Relaxed structures from a DFT study of SiF2N(CH3)2 adsorbed on Si-terminated tetragonal MoSi2(112)

They can include metastable forms and reference structures, such as a clean host or a free molecule. Learned potentials proposed many of the starting structures, and made any amorphous part.

A slab (C2F2H6Mo24NSi61), relaxed in rev-vdW-DF2 with the first 48 atoms held:
96
Lattice="12.8556 0 0 -3.222 9.6417 0 0 0 25" pbc="T T F"
Si 3.178 3.18 6
Si 9.606 3.18 6
Si -0.039 6.394 6
Si 6.389 6.394 6
Si 3.172 9.608 6
Si 9.6 9.608 6
Si 5.609 2.397 6.673
Si 12.036 2.397 6.673
Si 2.392 5.611 6.673
Si 8.82 5.611 6.673
Si -0.825 8.825 6.673
Si 5.603 8.825 6.673
Mo 1.581 1.583 7.321
Mo 8.009 1.583 7.321
Mo 4.793 4.797 7.321
Mo 11.22 4.797 7.321
Mo 1.576 8.011 7.321
Mo 8.004 8.011 7.321
Si 3.982 0.769 7.968
Si 10.41 0.769 7.968
Si 0.765 3.983 7.968
Si 7.193 3.983 7.968
Si 3.977 7.197 7.968
Si 10.404 7.197 7.968
Si 3.196 3.199 8.641
Si 9.624 3.199 8.641
Si -0.02 6.413 8.641
Si 6.407 6.413 8.641
Si 3.191 9.627 8.641
Si 9.619 9.627 8.641
Mo 5.597 2.385 9.289
Mo 12.024 2.385 9.289
Mo 2.38 5.599 9.289
Mo 8.808 5.599 9.289
Mo -0.836 8.813 9.289
Mo 5.591 8.813 9.289
Si 1.57 1.571 9.937
Si 7.997 1.571 9.937
Si 4.781 4.785 9.937
Si 11.209 4.785 9.937
Si 1.564 7.999 9.937
Si 7.992 7.999 9.937
Si 4 0.787 10.609
Si 10.428 0.787 10.609
Si 0.784 4.001 10.609
Si 7.212 4.001 10.609
Si 3.995 7.215 10.609
Si 10.423 7.215 10.609
Mo 3.194 3.171 11.263
Mo 9.612 3.184 11.261
Mo -0.026 6.412 11.268
Mo 6.399 6.4 11.266
Mo 3.169 9.62 11.299
Mo 9.613 9.615 11.266
Si 5.591 2.426 11.847
Si 8.819 5.619 11.846
Si -0.836 8.841 11.832
Si 12.038 2.399 11.856
Si 2.404 5.602 11.864
Si 5.602 8.819 11.864
Si 1.576 1.559 12.745
Si 8.068 1.566 12.66
Si 4.819 4.786 12.741
Si 11.222 4.766 12.716
Si 1.587 7.981 12.703
Si 8.015 7.991 12.727
Mo 10.455 0.811 13.175
Mo 0.81 4.014 13.16
Mo 7.261 4.04 13.169
Mo -2.415 7.229 13.166
Mo 4.019 7.229 13.177
Mo 4.013 0.822 13.292
Si 3.218 3.199 13.812
Si -0.001 6.302 13.838
Si 9.664 3.146 13.864
Si 6.435 6.351 13.87
Si 3.203 9.498 13.903
Si 9.645 9.569 13.859
Si 6.113 2.181 14.268
Si 9.081 5.501 14.323
Si -0.557 8.558 14.331
Si 5.894 8.685 14.347
Si -0.587 2.295 14.353
Si 2.621 5.502 14.379
Si 3.566 0.941 15.733
H 1.617 8.027 16.187
N -0.342 8.879 16.226
F 2.398 1.854 16.397
H -2.326 9.508 16.659
F 4.753 1.134 16.828
H 0.336 6.956 16.832
C 0.707 7.992 16.804
H -1.971 7.795 17.041
C -1.571 8.82 17.058
H 0.951 8.331 17.822
H -1.33 9.112 18.09

A slab (C2F2H6Mo24NSi61), relaxed in rev-vdW-DF2 with the first 48 atoms held:
96
Lattice="12.8556 0 0 -3.222 9.6417 0 0 0 25" pbc="T T F"
Si 3.178 3.18 6
Si 9.606 3.18 6
Si -0.039 6.394 6
Si 6.389 6.394 6
Si 3.172 9.608 6
Si 9.6 9.608 6
Si 5.609 2.397 6.673
Si 12.036 2.397 6.673
Si 2.392 5.611 6.673
Si 8.82 5.611 6.673
Si -0.825 8.825 6.673
Si 5.603 8.825 6.673
Mo 1.581 1.583 7.321
Mo 8.009 1.583 7.321
Mo 4.793 4.797 7.321
Mo 11.22 4.797 7.321
Mo 1.576 8.011 7.321
Mo 8.004 8.011 7.321
Si 3.982 0.769 7.968
Si 10.41 0.769 7.968
Si 0.765 3.983 7.968
Si 7.193 3.983 7.968
Si 3.977 7.197 7.968
Si 10.404 7.197 7.968
Si 3.196 3.199 8.641
Si 9.624 3.199 8.641
Si -0.02 6.413 8.641
Si 6.407 6.413 8.641
Si 3.191 9.627 8.641
Si 9.619 9.627 8.641
Mo 5.597 2.385 9.289
Mo 12.024 2.385 9.289
Mo 2.38 5.599 9.289
Mo 8.808 5.599 9.289
Mo -0.836 8.813 9.289
Mo 5.591 8.813 9.289
Si 1.57 1.571 9.937
Si 7.997 1.571 9.937
Si 4.781 4.785 9.937
Si 11.209 4.785 9.937
Si 1.564 7.999 9.937
Si 7.992 7.999 9.937
Si 4 0.787 10.609
Si 10.428 0.787 10.609
Si 0.784 4.001 10.609
Si 7.212 4.001 10.609
Si 3.995 7.215 10.609
Si 10.423 7.215 10.609
Mo 3.188 3.186 11.266
Mo 9.618 3.198 11.268
Mo -0.043 6.407 11.299
Mo 6.402 6.401 11.266
Mo 3.179 9.612 11.261
Mo 9.617 9.598 11.263
Si 5.608 2.405 11.846
Si 8.808 5.627 11.832
Si -0.842 8.854 11.847
Si 12.048 2.388 11.864
Si 2.391 5.605 11.864
Si 5.604 8.827 11.857
Si 1.607 1.572 12.742
Si 8.01 1.552 12.716
Si 4.804 4.777 12.727
Si 11.231 4.767 12.703
Si 1.634 7.994 12.66
Si 7.998 7.987 12.745
Mo 4.05 0.826 13.169
Mo 10.454 0.8 13.16
Mo 0.808 4.015 13.177
Mo 7.23 4.015 13.166
Mo 4.022 7.239 13.175
Mo -2.42 7.25 13.293
Si 9.643 3.089 13.838
Si -3.215 9.628 13.812
Si 3.224 3.137 13.87
Si -0.008 6.284 13.903
Si 6.433 6.355 13.859
Si 3.231 9.574 13.864
Si 5.869 2.287 14.323
Si 9.085 5.346 14.331
Si 2.683 5.471 14.347
Si -0.321 8.609 14.268
Si -0.592 2.289 14.379
Si 5.836 8.723 14.354
Si 9.99 7.368 15.734
H -1.603 4.809 16.191
N 9.297 5.667 16.227
F 8.827 8.287 16.399
H 7.316 6.308 16.659
H 9.968 3.741 16.833
C 10.342 4.776 16.806
F -1.677 7.555 16.828
H 7.659 4.591 17.035
C 8.066 5.614 17.056
H 10.584 5.113 17.824
H 8.308 5.899 18.09

A slab (C2F2H6Mo24NSi61), relaxed in rev-vdW-DF2 with the first 48 atoms held:
96
Lattice="12.8556 0 0 -3.222 9.6417 0 0 0 25" pbc="T T F"
Si 3.178 3.18 6
Si 9.606 3.18 6
Si -0.039 6.394 6
Si 6.389 6.394 6
Si 3.172 9.608 6
Si 9.6 9.608 6
Si 5.609 2.397 6.673
Si 12.036 2.397 6.673
Si 2.392 5.611 6.673
Si 8.82 5.611 6.673
Si -0.825 8.825 6.673
Si 5.603 8.825 6.673
Mo 1.581 1.583 7.321
Mo 8.009 1.583 7.321
Mo 4.793 4.797 7.321
Mo 11.22 4.797 7.321
Mo 1.576 8.011 7.321
Mo 8.004 8.011 7.321
Si 3.982 0.769 7.968
Si 10.41 0.769 7.968
Si 0.765 3.983 7.968
Si 7.193 3.983 7.968
Si 3.977 7.197 7.968
Si 10.404 7.197 7.968
Si 3.196 3.199 8.641
Si 9.624 3.199 8.641
Si -0.02 6.413 8.641
Si 6.407 6.413 8.641
Si 3.191 9.627 8.641
Si 9.619 9.627 8.641
Mo 5.597 2.385 9.289
Mo 12.024 2.385 9.289
Mo 2.38 5.599 9.289
Mo 8.808 5.599 9.289
Mo -0.836 8.813 9.289
Mo 5.591 8.813 9.289
Si 1.57 1.571 9.937
Si 7.997 1.571 9.937
Si 4.781 4.785 9.937
Si 11.209 4.785 9.937
Si 1.564 7.999 9.937
Si 7.992 7.999 9.937
Si 4 0.787 10.609
Si 10.428 0.787 10.609
Si 0.784 4.001 10.609
Si 7.212 4.001 10.609
Si 3.995 7.215 10.609
Si 10.423 7.215 10.609
Mo 3.191 3.183 11.258
Mo 9.623 3.17 11.269
Mo -0.03 6.403 11.263
Mo 6.401 6.411 11.265
Mo 3.182 9.617 11.261
Mo 9.597 9.624 11.288
Si 2.398 5.617 11.848
Si 5.585 8.834 11.827
Si 5.607 2.401 11.855
Si 12.029 2.418 11.851
Si 8.83 5.606 11.861
Si -0.824 8.819 11.86
Si 1.626 1.586 12.663
Si 8.004 1.574 12.748
Si 4.792 4.777 12.74
Si 11.237 4.776 12.747
Si 1.579 7.992 12.729
Si 8.02 7.989 12.719
Mo 4.019 0.808 13.175
Mo 0.825 4.02 13.159
Mo 7.231 4.022 13.165
Mo -2.404 7.227 13.177
Mo 4.001 7.227 13.159
Mo 10.459 0.825 13.3
Si 9.631 3.191 13.831
Si 9.662 9.547 13.845
Si 3.219 3.156 13.864
Si 0 6.339 13.865
Si 6.448 6.344 13.86
Si 3.205 9.601 13.857
Si 2.576 5.532 14.329
Si -0.554 8.686 14.346
Si 5.764 8.652 14.254
Si -0.374 2.227 14.376
Si 5.779 2.343 14.351
Si 9.01 5.538 14.371
Si 10.55 0.898 15.788
N 11.991 2.058 16.246
H 10.803 3.831 16.262
H 0.523 0.485 16.641
F 9.359 1.534 16.685
F 7.751 9.249 16.682
C 11.603 3.362 16.851
H -0.379 4.031 16.853
H 1.11 2.135 17.021
C 0.238 1.461 17.051
H 11.246 3.2 17.878
H -0.094 1.329 18.09

A slab (C2F2H6Mo24NSi61), relaxed in rev-vdW-DF2 with the first 48 atoms held:
96
Lattice="12.8556 0 0 -3.222 9.6417 0 0 0 25" pbc="T T F"
Si 3.178 3.18 6
Si 9.606 3.18 6
Si -0.039 6.394 6
Si 6.389 6.394 6
Si 3.172 9.608 6
Si 9.6 9.608 6
Si 5.609 2.397 6.673
Si 12.036 2.397 6.673
Si 2.392 5.611 6.673
Si 8.82 5.611 6.673
Si -0.825 8.825 6.673
Si 5.603 8.825 6.673
Mo 1.581 1.583 7.321
Mo 8.009 1.583 7.321
Mo 4.793 4.797 7.321
Mo 11.22 4.797 7.321
Mo 1.576 8.011 7.321
Mo 8.004 8.011 7.321
Si 3.982 0.769 7.968
Si 10.41 0.769 7.968
Si 0.765 3.983 7.968
Si 7.193 3.983 7.968
Si 3.977 7.197 7.968
Si 10.404 7.197 7.968
Si 3.196 3.199 8.641
Si 9.624 3.199 8.641
Si -0.02 6.413 8.641
Si 6.407 6.413 8.641
Si 3.191 9.627 8.641
Si 9.619 9.627 8.641
Mo 5.597 2.385 9.289
Mo 12.024 2.385 9.289
Mo 2.38 5.599 9.289
Mo 8.808 5.599 9.289
Mo -0.836 8.813 9.289
Mo 5.591 8.813 9.289
Si 1.57 1.571 9.937
Si 7.997 1.571 9.937
Si 4.781 4.785 9.937
Si 11.209 4.785 9.937
Si 1.564 7.999 9.937
Si 7.992 7.999 9.937
Si 4 0.787 10.609
Si 10.428 0.787 10.609
Si 0.784 4.001 10.609
Si 7.212 4.001 10.609
Si 3.995 7.215 10.609
Si 10.423 7.215 10.609
Mo 3.188 3.189 11.261
Mo 9.603 3.197 11.287
Mo -0.025 6.397 11.258
Mo 6.406 6.385 11.268
Mo 3.184 9.625 11.263
Mo 9.609 9.618 11.263
Si 5.594 2.403 11.833
Si -0.819 8.831 11.848
Si 12.037 2.392 11.859
Si 2.391 5.615 11.854
Si 8.811 5.632 11.851
Si 5.613 8.821 11.86
Si 1.584 1.564 12.73
Si 8.022 1.563 12.723
Si -1.592 4.8 12.662
Si 4.788 4.79 12.748
Si 1.575 7.993 12.742
Si 8.018 7.989 12.747
Mo 4.006 0.799 13.157
Mo 10.458 0.799 13.176
Mo 0.803 4.023 13.176
Mo -2.392 7.234 13.157
Mo 4.014 7.237 13.165
Mo 7.242 4.037 13.297
Si 9.667 3.123 13.844
Si 6.414 6.403 13.833
Si 3.21 3.18 13.856
Si -0.002 6.375 13.863
Si 3.232 9.57 13.857
Si 9.637 9.551 13.866
Si 5.741 2.242 14.269
Si -0.549 2.258 14.344
Si -0.649 8.755 14.334
Si 9.258 5.444 14.377
Si 2.546 5.573 14.351
Si 5.791 8.753 14.369
Si 7.332 4.104 15.787
N 8.768 5.274 16.244
H 7.566 7.039 16.264
H 10.167 3.711 16.641
F 7.771 2.819 16.68
F 6.14 4.733 16.687
H 9.24 7.252 16.849
C 8.371 6.576 16.85
H 10.739 5.366 17.024
C 9.873 4.684 17.051
H 8.02 6.411 17.879
H 9.54 4.549 18.09
